Relaxed structures from a DFT study of interstitial H in amorphous In-W oxide (In:W = 5:1)

They can include metastable forms and reference structures, such as a clean host or a free molecule. Learned potentials proposed many of the starting structures, and made any amorphous part.

A periodic cell (HIn50O105W10, charge +1), relaxed in r2SCAN:
166
Lattice="13.1623 0 0 0 13.1623 0 0 0 13.1623" pbc="T T T"
O 6.087 3.625 0.009
O 1.755 7.244 0.178
O 0.875 10.096 0.16
In 9.564 7.426 0.417
O 0.401 13.053 0.395
O 3.305 12.04 0.544
O 11.157 5.939 0.56
O 8.602 11.944 0.699
In 4.482 2.539 0.857
In 7.262 10.125 0.945
O 3.365 4.438 1.125
O 6.13 0.771 1.213
O 8.065 5.889 1.152
W 12.322 9.76 1.214
W 5.465 6.795 1.254
O 6.683 8.091 1.319
O 2.209 1.912 1.361
In 1.278 3.89 1.575
O 11.154 0.544 1.664
O 4.003 7.518 1.881
In 4.874 12.436 1.922
In 1.967 11.232 1.965
O 12.49 3.507 2.191
O 13.006 8.451 2.187
O 10.798 10.206 2.2
O 5.648 10.549 2.178
In 1.869 7.596 2.299
O 7.506 3.266 2.366
O 5.681 5.395 2.393
In 11.692 5.597 2.523
O 13.153 11.181 2.463
In 9.658 12.123 2.494
W 8.197 4.872 2.615
O 0.807 5.853 2.588
O 10.035 7.3 2.561
O 4.618 2.321 2.938
O 9.893 4.449 3.08
O 2.372 9.464 3.051
O 8.276 10.39 3.126
In 6.665 1.534 3.242
In 12.093 1.803 3.171
O 3.171 12.625 3.166
O 8.643 0.657 3.363
In 2.293 1.417 3.424
H 9.23 1.427 3.352
In 4.042 4.311 3.388
O 2.048 3.54 3.61
In 9.757 8.964 3.626
O 5.924 12.787 3.887
O 0.387 0.696 4.116
O 7.589 5.614 4.111
In 6.427 10.684 4.106
O 3.172 6.076 4.279
O 10.7 12.067 4.275
O 12.125 5.282 4.542
In 12.72 11.521 4.497
In 1.058 5.21 4.676
O 10.829 2.109 4.788
O 6.761 2.441 5.096
In 2.677 9.751 5.061
In 4.267 12.806 5.221
In 10.663 4.154 5.328
O 12.425 9.462 5.302
O 4.55 10.735 5.251
O 1.545 11.582 5.255
O 0.972 7.289 5.405
O 2.924 1.181 5.467
O 4.533 4.324 5.527
O 4.172 8.213 5.46
In 10.323 0.325 5.743
O 9.491 8.86 5.669
In 6.839 4.438 5.75
W 4.172 6.484 5.862
O 7.062 9.835 5.976
O 8.89 4.351 6.222
O 5.9 6.293 6.31
In 1.141 0.12 6.4
O 1.442 4.056 6.36
O 12.184 12.712 6.426
W 13.152 8.323 6.514
In 3.231 2.966 6.754
O 5.768 12.619 6.788
In 6.849 1.475 6.886
O 11.873 7.125 6.932
O 1.689 9.334 6.853
O 8.715 0.56 6.961
W 8.595 9.54 7.071
In 5.406 10.455 7.236
O 3.184 6.412 7.318
O 11.343 4.051 7.411
O 4.761 1.641 7.492
O 9.742 10.861 7.535
In 0.078 3.266 7.744
O 3.591 12.037 7.734
O 1.472 1.677 7.754
O 7.008 3.504 7.765
O 12.463 9.698 7.971
In 9.135 3.838 8.213
O 8.504 8.232 8.226
In 11.874 11.644 8.278
O 7.282 10.68 8.367
O 0.839 12.163 8.419
O 0.538 7.742 8.542
In 2.277 10.473 8.506
W 4.827 0.057 8.58
O 3.688 3.991 8.595
O 4.195 9.439 8.561
In 11.663 5.862 8.709
In 8.516 12.493 8.709
O 6.65 0.492 8.913
O 10.519 13.032 8.948
In 5.726 4.535 9.04
O 0.472 4.904 9.038
O 9.57 5.647 9.137
In 2.387 5.669 9.137
O 5.964 6.538 9.267
O 3.531 0.853 9.557
O 12.683 2.283 9.576
In 1.125 0.658 9.716
O 11.158 7.778 9.654
W 12.615 8.751 9.704
O 9.712 2.929 9.986
In 7.944 6.976 10.011
O 5.124 11.867 9.958
In 4.785 8.081 10.121
O 1.258 9.889 10.24
In 10.951 1.327 10.312
O 11.827 10.386 10.346
In 6.797 10.595 10.527
In 3.613 2.679 10.643
O 5.58 3.188 10.578
O 7.532 4.671 10.561
O 3.001 7.073 10.602
O 6.721 8.608 10.733
O 8.462 11.785 10.795
O 2.568 4.463 10.932
O 11.889 5.164 10.957
O 12.615 0.008 11.081
In 0.318 3.691 11.052
O 1.634 2.022 11.23
In 9.858 4.802 11.227
O 0.146 7.87 11.222
O 2.13 12.346 11.237
O 7.437 1.532 11.532
O 3.95 9.47 11.639
In 0.261 11.314 11.61
O 9.157 6.719 11.678
W 7.177 3.31 11.812
In 2.071 8.665 11.835
In 4.029 11.514 11.777
O 10.279 0.254 12.137
In 9.861 11.05 12.18
O 4.102 1.421 12.347
O 6.134 11.385 12.514
O 12.157 2.168 12.63
O 8.766 3.664 12.616
In 2.933 5.647 12.56
In 12.733 6.429 12.573
O 5.004 6.372 12.732
In 2.182 0.693 12.816
In 7.304 13.142 12.776
O 0.8 4.735 12.853
O 8.844 9.376 13.001
W 11.873 0.495 13.091
O 11.688 11.401 13.083
O 11.545 8.689 13.155

A periodic cell (HIn50O105W10, charge +1), relaxed in HSE06:
166
Lattice="13.1623 0 0 0 13.1623 0 0 0 13.1623" pbc="T T T"
O 6.096 3.6 0.01
O 1.78 7.244 0.152
O 0.832 10.116 0.164
In 9.556 7.417 0.408
O 0.396 13.047 0.356
O 11.21 6.013 0.579
O 3.292 12.026 0.555
O 8.601 11.939 0.68
In 4.458 2.568 0.873
In 7.236 10.121 0.948
O 3.364 4.445 1.13
O 6.086 0.768 1.244
O 8.052 5.882 1.164
W 12.294 9.788 1.202
W 5.438 6.808 1.318
O 2.205 1.919 1.366
O 6.646 8.099 1.397
O 11.173 0.593 1.649
In 1.297 3.907 1.583
O 3.974 7.521 1.93
In 4.835 12.445 1.944
In 1.937 11.252 1.983
O 12.976 8.457 2.127
O 12.522 3.517 2.198
In 1.834 7.634 2.25
O 10.793 10.209 2.246
O 5.648 10.584 2.182
O 7.531 3.277 2.386
O 5.653 5.413 2.447
In 11.723 5.585 2.518
O 9.981 7.287 2.546
O 13.13 11.191 2.475
In 9.655 12.107 2.479
W 8.233 4.873 2.617
O 0.832 5.876 2.606
H 9.168 1.45 2.948
O 4.625 2.348 2.942
O 9.925 4.449 3.054
O 2.327 9.476 3.059
O 8.253 10.411 3.121
O 8.633 0.691 3.198
In 12.097 1.821 3.18
O 3.147 12.643 3.169
In 6.653 1.55 3.254
In 2.301 1.445 3.428
In 4.055 4.314 3.442
O 2.069 3.565 3.613
In 9.676 8.94 3.588
O 5.912 12.803 3.9
O 0.413 0.781 4.142
O 7.626 5.592 4.112
In 6.412 10.708 4.106
O 10.705 12.148 4.242
O 3.191 6.063 4.35
O 12.144 5.285 4.533
In 12.667 11.451 4.511
In 1.074 5.218 4.694
O 10.91 2.146 4.84
O 6.781 2.434 5.109
In 2.65 9.77 5.064
O 4.518 10.75 5.242
O 1.487 11.583 5.236
In 4.273 12.82 5.234
O 12.428 9.438 5.338
In 10.7 4.177 5.356
O 2.941 1.186 5.464
O 0.963 7.265 5.481
O 4.133 8.222 5.527
O 4.559 4.31 5.567
O 9.435 8.869 5.631
In 10.338 0.37 5.73
In 6.861 4.433 5.753
W 4.188 6.495 5.895
O 7.026 9.835 5.954
O 8.917 4.326 6.224
In 1.096 0.158 6.321
O 5.926 6.308 6.258
O 1.471 4.052 6.372
O 12.167 12.698 6.404
W 13.15 8.314 6.558
In 3.257 2.955 6.769
O 5.75 12.606 6.793
O 8.705 0.513 6.916
In 6.861 1.47 6.898
O 1.671 9.357 6.856
O 11.87 7.128 6.975
W 8.559 9.527 7.05
In 5.382 10.438 7.218
O 11.384 4.084 7.427
O 3.253 6.38 7.375
O 4.786 1.621 7.496
O 9.713 10.821 7.52
O 1.445 1.658 7.725
In 0.109 3.286 7.76
O 7.027 3.51 7.761
O 3.614 12.012 7.774
O 12.433 9.704 7.996
In 9.144 3.854 8.211
O 8.477 8.214 8.188
O 7.261 10.657 8.334
In 11.893 11.655 8.258
O 0.837 12.162 8.41
In 2.264 10.473 8.509
W 4.845 0.033 8.582
O 3.718 3.952 8.619
O 0.531 7.781 8.556
O 4.185 9.438 8.555
In 11.675 5.859 8.733
In 8.534 12.45 8.671
O 6.674 0.451 8.893
O 10.527 13.026 8.907
In 5.752 4.503 9.062
O 0.506 4.903 9.077
O 9.573 5.65 9.14
In 2.436 5.618 9.169
O 5.971 6.504 9.294
O 3.565 0.85 9.544
O 12.691 2.282 9.57
In 1.127 0.648 9.694
O 11.174 7.773 9.677
W 12.604 8.768 9.724
O 9.732 2.917 9.949
In 7.938 6.981 10.011
O 5.141 11.879 9.983
In 4.786 8.082 10.088
O 1.252 9.891 10.246
In 10.96 1.311 10.277
O 11.842 10.377 10.376
In 6.807 10.604 10.511
O 5.609 3.147 10.585
O 7.541 4.628 10.565
O 3.025 7.058 10.595
In 3.638 2.653 10.652
O 6.71 8.621 10.685
O 8.528 11.69 10.728
O 2.633 4.444 10.966
O 11.875 5.124 10.957
O 12.62 0.002 11.056
In 0.322 3.657 11.059
O 1.65 2.006 11.196
In 9.834 4.785 11.198
O 0.134 7.876 11.24
O 2.145 12.345 11.244
O 7.443 1.503 11.584
O 3.936 9.466 11.617
In 0.269 11.333 11.621
O 9.143 6.698 11.676
W 7.181 3.279 11.825
In 2.074 8.643 11.798
In 4.024 11.497 11.788
O 10.299 0.297 12.115
In 9.841 11.018 12.195
O 4.086 1.443 12.378
In 12.747 6.382 12.527
O 6.144 11.382 12.505
O 12.195 2.163 12.623
O 8.771 3.648 12.601
In 2.959 5.644 12.57
In 2.176 0.7 12.812
O 0.815 4.72 12.839
O 5.005 6.385 12.802
In 7.257 13.147 12.849
O 8.803 9.36 13.024
W 11.868 0.507 13.079
O 11.646 11.441 13.095
O 11.466 8.785 13.151

A periodic cell (HIn50O105W10, charge -1), relaxed in r2SCAN:
166
Lattice="13.1623 0 0 0 13.1623 0 0 0 13.1623" pbc="T T T"
O 0.961 10.101 0.128
O 1.722 7.224 0.166
O 0.425 13.107 0.393
In 9.695 7.446 0.463
O 11.18 5.904 0.568
O 8.662 11.895 0.622
O 3.41 12.016 0.555
In 4.504 2.531 0.878
O 3.373 4.481 1.146
In 7.514 10.057 1.132
O 6.167 0.772 1.195
O 8.214 5.979 1.236
W 5.434 6.82 1.172
O 6.65 8.102 1.159
W 12.422 9.775 1.197
O 2.282 1.954 1.346
O 11.128 0.549 1.586
In 1.277 3.901 1.592
O 3.984 7.547 1.82
In 2.061 11.217 1.953
In 4.969 12.418 1.975
O 12.457 3.601 2.146
O 10.925 10.253 2.138
O 13.091 8.502 2.236
O 7.535 3.298 2.286
O 5.727 5.445 2.316
In 1.886 7.595 2.296
O 5.98 10.681 2.357
O 0.094 11.204 2.434
In 9.71 12.116 2.429
W 8.202 4.891 2.644
In 11.701 5.679 2.578
O 0.821 5.867 2.624
O 10.306 7.409 2.64
O 4.729 2.4 2.937
O 2.458 9.452 3.033
In 11.842 1.938 3.084
O 8.552 10.242 3.114
O 3.187 12.678 3.101
In 6.796 1.551 3.218
O 9.887 4.497 3.155
O 8.625 0.506 3.341
In 2.249 1.433 3.412
In 4.084 4.336 3.375
O 2.081 3.562 3.608
O 0.282 0.815 3.719
In 10.246 9.06 3.84
O 5.838 12.951 3.927
O 7.531 5.595 4.132
O 10.747 12.094 4.246
O 3.214 6.094 4.279
In 6.886 11.032 4.269
In 12.837 12.02 4.338
O 12.146 5.22 4.583
In 1.067 5.181 4.697
O 10.774 2.118 4.83
In 2.694 9.791 5.043
O 6.943 2.44 5.109
O 1.678 11.681 5.133
In 9.582 0.408 5.214
O 12.153 9.244 5.219
O 4.591 10.723 5.216
In 4.18 12.752 5.181
In 10.644 4.14 5.379
O 0.94 7.26 5.426
H 8.065 11.906 5.359
O 2.865 1.177 5.458
O 4.551 4.302 5.532
O 4.099 8.224 5.593
In 6.854 4.436 5.785
O 9.479 8.698 5.753
W 4.162 6.48 5.891
O 6.999 9.535 6.042
O 8.896 4.481 6.299
O 12.468 12.792 6.303
O 1.431 3.996 6.368
O 5.883 6.293 6.351
W 13.048 8.277 6.479
O 1.506 9.447 6.75
In 1.389 13.092 6.671
In 3.232 2.939 6.755
O 5.663 12.546 6.833
In 6.765 1.484 6.919
O 11.855 7.019 6.952
O 8.707 0.757 7.063
W 8.549 9.427 7.086
In 5.378 10.336 7.164
O 3.142 6.33 7.317
O 11.34 3.981 7.447
O 9.654 10.847 7.439
O 4.727 1.601 7.482
In 0.072 3.172 7.741
O 3.384 12.075 7.684
O 6.987 3.496 7.784
O 1.543 1.654 7.86
In 11.811 11.677 7.913
O 12.294 9.675 7.964
In 9.129 3.769 8.23
O 8.513 8.197 8.335
O 7.232 10.643 8.351
O 0.519 7.791 8.491
O 4.125 9.367 8.505
In 2.232 10.384 8.492
O 0.763 12.078 8.537
O 3.693 3.965 8.603
In 8.517 12.433 8.619
W 4.795 13.125 8.575
In 11.658 5.776 8.74
O 6.589 0.406 8.946
O 10.535 12.897 8.945
O 0.462 4.837 9.035
In 5.716 4.534 9.056
In 2.363 5.619 9.147
O 9.569 5.573 9.183
O 5.962 6.529 9.281
O 3.554 0.81 9.584
O 12.664 2.23 9.585
O 11.133 7.696 9.642
W 12.54 8.736 9.689
In 1.115 0.619 9.772
O 5.025 11.718 9.853
O 9.686 2.868 10.008
In 7.945 6.949 10.071
In 4.771 8.064 10.121
O 1.206 9.86 10.228
In 10.923 1.246 10.25
O 11.753 10.241 10.525
In 6.816 10.572 10.51
In 3.621 2.648 10.627
O 5.597 3.144 10.556
O 7.516 4.666 10.584
O 2.984 7.041 10.577
O 6.7 8.587 10.749
O 8.502 11.73 10.726
O 2.572 4.425 10.933
O 11.889 5.111 10.972
In 0.293 3.63 11.079
O 0.156 7.769 11.131
O 12.628 13.146 11.091
O 1.643 1.995 11.255
In 9.859 4.774 11.259
O 2.149 12.318 11.272
O 7.436 1.508 11.551
O 3.911 9.426 11.617
In 0.264 11.285 11.575
O 9.177 6.696 11.725
W 7.171 3.286 11.814
In 2.03 8.625 11.799
In 4.048 11.466 11.778
O 10.303 0.217 12.085
In 9.95 11.01 12.075
O 4.128 1.437 12.347
O 6.12 11.398 12.425
O 12.156 2.177 12.589
O 8.752 3.649 12.633
In 2.906 5.62 12.553
In 12.741 6.417 12.572
O 4.973 6.359 12.658
In 2.239 0.673 12.842
In 7.315 13.093 12.776
O 0.811 4.712 12.852
W 11.901 0.493 13.047
O 8.967 9.344 12.997
O 6.068 3.644 13.149
O 11.752 11.396 13.069
O 11.695 8.63 13.159

A periodic cell (HIn50O105W10, charge -1), relaxed in HSE06:
166
Lattice="13.1623 0 0 0 13.1623 0 0 0 13.1623" pbc="T T T"
O 1.776 7.209 0.141
O 0.917 10.147 0.102
O 0.39 0.034 0.365
In 9.714 7.455 0.434
O 11.291 6.014 0.523
O 8.662 11.897 0.642
O 3.397 12.01 0.563
In 4.492 2.549 0.887
O 3.409 4.506 1.183
O 8.216 5.97 1.232
W 12.38 9.848 1.19
In 7.572 10.045 1.235
O 6.108 0.78 1.26
O 2.299 1.987 1.322
W 5.47 6.868 1.358
O 11.086 0.645 1.541
In 1.337 3.95 1.544
O 6.685 8.133 1.463
In 2.04 11.226 1.941
O 12.511 3.661 2.017
O 3.985 7.553 1.957
In 4.908 12.439 2.029
O 13.071 8.526 2.132
In 1.86 7.636 2.239
O 10.939 10.295 2.225
O 7.546 3.291 2.295
O 5.72 5.451 2.443
O 6.029 10.776 2.366
O 0.083 11.264 2.415
In 9.703 12.149 2.446
In 11.743 5.709 2.534
W 8.274 4.859 2.613
O 0.85 5.896 2.607
O 10.315 7.396 2.61
O 4.712 2.424 2.941
In 11.837 2.052 3.004
O 9.968 4.456 3.025
O 2.39 9.467 3.033
O 3.125 12.694 3.097
O 8.573 10.267 3.161
In 6.742 1.575 3.271
O 8.54 0.483 3.363
In 2.238 1.461 3.399
In 4.082 4.337 3.429
O 0.255 0.918 3.647
O 2.076 3.582 3.585
In 10.212 9.009 3.84
O 5.761 12.984 3.981
O 7.681 5.56 4.124
O 10.762 12.266 4.218
In 6.888 11.095 4.285
In 12.838 12.153 4.289
O 3.187 6.064 4.374
O 12.178 5.2 4.523
In 1.088 5.181 4.701
O 10.788 2.21 4.761
In 2.606 9.787 5.044
O 6.971 2.481 5.136
O 1.624 11.692 5.12
In 9.582 0.541 5.171
O 12.081 9.132 5.247
O 4.494 10.684 5.185
In 4.118 12.715 5.22
O 2.826 1.163 5.439
In 10.72 4.189 5.433
H 7.998 11.869 5.428
O 0.899 7.22 5.51
O 4.571 4.293 5.564
O 3.988 8.202 5.699
O 9.409 8.636 5.729
In 6.892 4.483 5.773
W 4.15 6.462 5.949
O 6.952 9.469 6.011
O 8.949 4.436 6.303
O 5.901 6.338 6.25
O 12.477 12.809 6.288
O 1.461 3.984 6.366
W 12.997 8.245 6.519
In 3.259 2.888 6.737
In 1.38 13.069 6.697
O 1.419 9.456 6.75
O 5.581 12.356 6.864
O 8.663 0.709 6.998
In 6.795 1.583 6.979
O 11.824 6.979 7.014
W 8.488 9.362 7.065
In 5.318 10.204 7.101
O 4.759 1.489 7.362
O 3.244 6.238 7.436
O 9.601 10.773 7.388
O 11.436 4.042 7.48
O 3.274 12.079 7.665
In 0.149 3.204 7.785
O 6.99 3.584 7.778
O 1.54 1.638 7.86
In 11.801 11.681 7.866
O 12.222 9.679 7.983
In 9.12 3.82 8.248
O 8.452 8.132 8.305
O 7.196 10.562 8.316
O 0.447 7.818 8.527
O 4.059 9.355 8.493
In 2.179 10.384 8.477
In 8.5 12.341 8.535
W 4.812 13.034 8.521
O 3.746 3.808 8.589
O 0.706 12.084 8.556
In 11.682 5.783 8.794
O 6.601 0.338 8.876
O 10.495 12.883 8.857
In 5.707 4.493 9.159
O 0.609 4.749 9.211
O 9.574 5.588 9.202
In 2.539 5.459 9.284
O 5.898 6.499 9.311
O 3.596 0.772 9.518
O 12.616 2.181 9.544
O 11.115 7.705 9.69
W 12.492 8.766 9.709
In 1.129 0.631 9.76
O 5.004 11.68 9.808
O 9.657 2.851 9.968
In 7.872 6.961 10.09
In 4.711 8.081 10.1
In 10.865 1.202 10.183
O 1.163 9.879 10.219
O 5.814 2.869 10.419
In 6.817 10.569 10.487
In 3.774 2.537 10.633
O 7.483 4.661 10.601
O 2.937 7.062 10.6
O 11.727 10.264 10.553
O 8.578 11.583 10.624
O 6.631 8.593 10.721
O 3.435 4.517 10.997
O 11.852 5.081 10.952
O 12.633 0.009 11.076
In 0.134 3.503 11.087
O 1.711 2.09 11.175
In 9.808 4.811 11.238
O 0.096 7.833 11.19
O 2.141 12.362 11.277
O 3.852 9.463 11.585
In 0.245 11.319 11.557
O 7.565 1.433 11.659
O 9.132 6.717 11.72
W 7.208 3.202 11.783
In 1.993 8.644 11.784
In 4.032 11.49 11.775
O 10.304 0.224 12.031
In 9.935 10.972 12.076
O 6.094 11.45 12.34
O 4.138 1.389 12.383
O 12.111 2.201 12.523
In 12.854 6.325 12.494
O 8.768 3.653 12.595
In 3.07 5.666 12.585
O 0.987 4.673 12.661
In 2.213 0.716 12.819
O 5.09 6.476 12.829
In 7.241 13.08 12.899
W 11.858 0.518 13.016
O 8.912 9.337 13.022
O 6.06 3.565 13.062
O 11.708 11.485 13.083
O 11.562 8.82 13.153

A periodic cell (HIn50O105W10, charge +1), relaxed in r2SCAN:
166
Lattice="13.1623 0 0 0 13.1623 0 0 0 13.1623" pbc="T T T"
O 6.119 3.606 0.04
O 1.728 7.259 0.142
O 0.875 10.104 0.156
In 9.606 7.433 0.437
O 0.433 13.042 0.405
O 3.291 12.056 0.537
O 11.191 5.96 0.588
O 8.631 11.89 0.656
In 4.495 2.55 0.874
In 7.287 10.093 0.949
O 3.407 4.472 1.126
O 6.225 0.69 1.164
O 8.185 5.875 1.194
W 5.423 6.786 1.246
W 12.308 9.77 1.185
O 2.26 1.953 1.344
O 6.663 8.05 1.271
In 1.324 3.942 1.595
O 11.187 0.539 1.695
O 3.975 7.515 1.906
In 4.875 12.442 1.897
In 1.915 11.305 1.967
O 10.751 10.208 2.08
O 5.639 10.55 2.147
O 12.542 3.594 2.233
In 1.841 7.679 2.235
O 12.967 8.459 2.189
O 7.601 3.238 2.385
O 5.737 5.399 2.38
O 13.105 11.178 2.472
In 9.598 12.122 2.485
W 8.255 4.859 2.649
In 11.73 5.713 2.567
O 0.868 5.905 2.621
O 10.121 7.377 2.606
O 4.791 2.318 2.941
O 2.349 9.518 3.039
In 6.895 1.388 3.114
O 9.954 4.49 3.133
O 8.228 10.3 3.074
O 3.17 12.661 3.146
In 12.033 1.893 3.166
In 2.305 1.454 3.398
In 4.167 4.288 3.431
O 8.741 0.486 3.616
O 2.161 3.585 3.614
In 9.844 9.066 3.677
O 5.92 12.799 3.874
O 0.403 0.842 4.093
O 7.615 5.594 4.144
In 6.418 10.689 4.078
O 3.271 6.061 4.341
O 10.552 11.678 4.303
In 12.613 11.391 4.512
O 12.179 5.336 4.575
In 1.113 5.218 4.678
O 10.93 2.131 4.886
O 7.083 2.435 5.068
H 8.054 2.533 5.076
In 2.612 9.838 5.052
O 4.516 10.777 5.221
O 1.441 11.618 5.191
In 4.284 12.851 5.21
In 10.738 4.174 5.343
O 12.369 9.379 5.325
In 10.046 0.287 5.394
O 2.93 1.209 5.438
O 1.001 7.256 5.495
O 4.683 4.282 5.57
O 4.085 8.308 5.573
O 9.438 8.795 5.692
In 6.852 4.578 5.841
W 4.184 6.574 5.889
O 7.011 9.819 5.966
In 1.003 0.234 6.218
O 8.9 4.141 6.163
O 12.055 12.756 6.238
O 5.936 6.448 6.261
O 1.484 4.075 6.373
W 13.14 8.276 6.566
In 3.254 2.958 6.762
O 1.613 9.403 6.843
O 5.754 12.609 6.803
O 8.714 0.599 6.962
In 6.847 1.492 6.996
O 11.849 7.083 6.959
W 8.538 9.511 7.063
In 5.345 10.423 7.208
O 4.794 1.636 7.444
O 11.352 4.083 7.43
O 3.239 6.383 7.362
O 9.671 10.859 7.488
O 1.43 1.665 7.692
In 0.083 3.28 7.738
O 3.578 12.007 7.736
O 7.009 3.547 7.769
O 12.336 9.723 8.015
In 11.811 11.707 8.047
In 9.189 3.791 8.196
O 8.455 8.224 8.245
O 0.753 12.185 8.337
O 7.229 10.667 8.371
O 0.488 7.801 8.537
In 2.206 10.504 8.505
W 4.813 0.005 8.582
O 3.695 3.959 8.614
O 4.138 9.437 8.562
In 8.503 12.468 8.686
In 11.665 5.857 8.752
O 6.641 0.47 8.938
O 0.472 4.901 9.05
O 10.501 12.942 9.01
In 5.721 4.527 9.094
In 2.39 5.637 9.147
O 9.549 5.614 9.124
O 5.962 6.53 9.248
O 3.523 0.875 9.488
O 12.668 2.28 9.563
In 1.093 0.644 9.661
O 11.089 7.76 9.659
W 12.501 8.795 9.728
O 9.707 2.893 9.981
In 7.937 6.96 10.035
O 5.103 11.865 9.957
In 4.763 8.074 10.099
O 1.166 9.929 10.227
In 10.952 1.289 10.308
O 11.705 10.302 10.542
In 6.795 10.563 10.521
In 3.616 2.661 10.643
O 5.587 3.16 10.6
O 7.52 4.667 10.596
O 2.988 7.056 10.591
O 6.693 8.58 10.74
O 8.448 11.78 10.817
O 2.57 4.442 10.939
O 11.879 5.136 10.961
O 12.623 0.02 11.086
In 0.313 3.662 11.07
O 1.635 1.997 11.185
In 9.844 4.781 11.222
O 0.129 7.829 11.155
O 2.142 12.348 11.2
O 7.445 1.517 11.519
O 3.904 9.457 11.606
In 0.259 11.341 11.623
O 9.168 6.698 11.692
W 7.192 3.284 11.833
In 2.022 8.661 11.773
In 4.018 11.49 11.79
In 9.923 10.96 12.119
O 10.294 0.287 12.16
O 4.109 1.43 12.357
In 2.921 5.65 12.548
O 6.121 11.339 12.483
O 8.79 3.627 12.618
In 12.733 6.426 12.555
O 12.21 2.164 12.675
O 4.983 6.37 12.718
In 7.368 13.058 12.678
In 2.185 0.705 12.796
O 0.811 4.736 12.854
O 8.841 9.334 12.956
W 11.881 0.492 13.12
O 11.569 8.686 13.108
O 11.7 11.431 13.089

A periodic cell (HIn50O105W10, charge +1), relaxed in HSE06:
166
Lattice="13.1623 0 0 0 13.1623 0 0 0 13.1623" pbc="T T T"
O 6.135 3.582 0.039
O 1.754 7.257 0.12
O 0.832 10.113 0.171
In 9.577 7.39 0.41
O 0.439 13.012 0.359
O 3.29 12.044 0.536
O 11.239 6.033 0.589
O 8.659 11.852 0.657
In 4.461 2.606 0.87
In 7.245 10.09 0.96
O 3.396 4.488 1.096
O 6.257 0.643 1.181
O 8.147 5.849 1.178
W 12.269 9.798 1.199
O 2.244 1.968 1.341
W 5.392 6.793 1.308
O 6.622 8.053 1.37
In 1.344 3.966 1.591
O 11.214 0.584 1.681
O 3.944 7.517 1.948
In 4.853 12.464 1.898
In 1.895 11.316 1.965
O 12.928 8.44 2.113
O 12.571 3.614 2.221
In 1.811 7.705 2.194
O 10.747 10.187 2.179
O 5.621 10.581 2.156
O 7.615 3.257 2.414
O 5.69 5.408 2.432
In 11.759 5.688 2.549
O 13.089 11.176 2.481
In 9.591 12.118 2.492
W 8.291 4.862 2.641
O 0.885 5.926 2.637
O 10.037 7.3 2.579
O 4.797 2.332 2.911
O 2.297 9.526 3.048
In 6.894 1.391 3.102
In 12.043 1.917 3.142
O 9.983 4.479 3.096
O 8.187 10.314 3.08
O 3.149 12.679 3.128
In 2.319 1.478 3.387
In 4.185 4.274 3.49
O 8.722 0.492 3.589
O 2.185 3.608 3.603
In 9.693 8.969 3.605
O 5.898 12.815 3.884
O 0.426 0.936 4.094
O 7.651 5.585 4.131
In 6.383 10.715 4.082
O 10.58 11.801 4.287
O 3.279 6.045 4.399
In 12.582 11.355 4.524
O 12.191 5.327 4.559
In 1.123 5.221 4.69
O 10.934 2.153 4.85
O 7.081 2.433 5.073
H 8.046 2.542 5.071
In 2.585 9.864 5.053
O 4.483 10.791 5.228
O 1.404 11.636 5.174
In 4.286 12.864 5.218
In 10.761 4.178 5.345
In 10.037 0.339 5.372
O 2.949 1.22 5.426
O 12.413 9.382 5.382
O 4.709 4.261 5.594
O 0.997 7.233 5.569
O 4.056 8.313 5.602
O 9.388 8.819 5.641
In 6.869 4.585 5.83
W 4.191 6.592 5.909
O 6.982 9.836 5.957
O 8.92 4.137 6.148
In 0.983 0.274 6.156
O 5.947 6.459 6.211
O 12.07 12.776 6.236
O 1.507 4.057 6.371
W 13.157 8.275 6.615
In 3.278 2.947 6.773
O 5.732 12.594 6.812
O 8.708 0.587 6.941
O 1.618 9.428 6.854
In 6.858 1.496 7.004
O 11.856 7.101 7.001
W 8.518 9.516 7.036
In 5.331 10.422 7.207
O 4.817 1.62 7.444
O 11.386 4.088 7.419
O 3.292 6.373 7.399
O 9.657 10.839 7.458
O 1.411 1.645 7.674
In 0.112 3.287 7.751
O 7.026 3.56 7.752
O 3.591 11.995 7.788
In 11.838 11.73 8.021
O 12.314 9.742 8.058
In 9.2 3.799 8.171
O 8.449 8.225 8.203
O 7.234 10.662 8.355
O 0.756 12.17 8.367
In 2.196 10.502 8.525
O 3.723 3.94 8.621
O 0.502 7.848 8.562
O 4.138 9.442 8.563
W 4.832 13.151 8.588
In 8.518 12.444 8.668
In 11.674 5.848 8.752
O 6.668 0.443 8.918
O 10.503 12.928 8.984
In 5.746 4.5 9.101
O 0.495 4.904 9.061
O 9.555 5.612 9.101
In 2.425 5.6 9.161
O 5.965 6.502 9.269
O 3.567 0.879 9.484
O 12.676 2.274 9.561
In 1.09 0.629 9.654
O 11.117 7.746 9.671
W 12.49 8.815 9.75
O 9.723 2.879 9.924
In 7.93 6.962 10.015
O 5.133 11.88 9.979
In 4.763 8.077 10.075
O 1.147 9.936 10.25
In 10.956 1.275 10.273
In 6.815 10.573 10.516
O 5.603 3.142 10.607
O 7.532 4.621 10.583
O 3.007 7.045 10.584
O 11.695 10.271 10.607
In 3.634 2.645 10.652
O 6.69 8.593 10.682
O 8.508 11.713 10.822
O 11.865 5.088 10.949
O 2.613 4.427 10.951
O 12.612 0.007 11.072
In 0.315 3.623 11.078
O 1.653 1.98 11.155
In 9.819 4.757 11.167
O 0.111 7.838 11.183
O 2.158 12.346 11.206
O 7.436 1.489 11.554
O 3.884 9.457 11.58
O 9.16 6.673 11.66
In 0.267 11.361 11.66
W 7.194 3.253 11.835
In 2.018 8.647 11.751
In 4.021 11.477 11.794
In 9.928 10.829 12.147
O 10.31 0.408 12.157
O 4.091 1.458 12.389
In 2.943 5.66 12.533
In 12.745 6.371 12.498
O 6.139 11.327 12.478
O 8.796 3.608 12.584
O 12.3 2.158 12.692
In 7.4 13.029 12.705
In 2.181 0.709 12.795
O 0.825 4.726 12.83
O 4.985 6.393 12.78
O 8.772 9.28 12.992
W 11.879 0.51 13.108
O 11.453 8.818 13.109
O 11.643 11.477 13.116
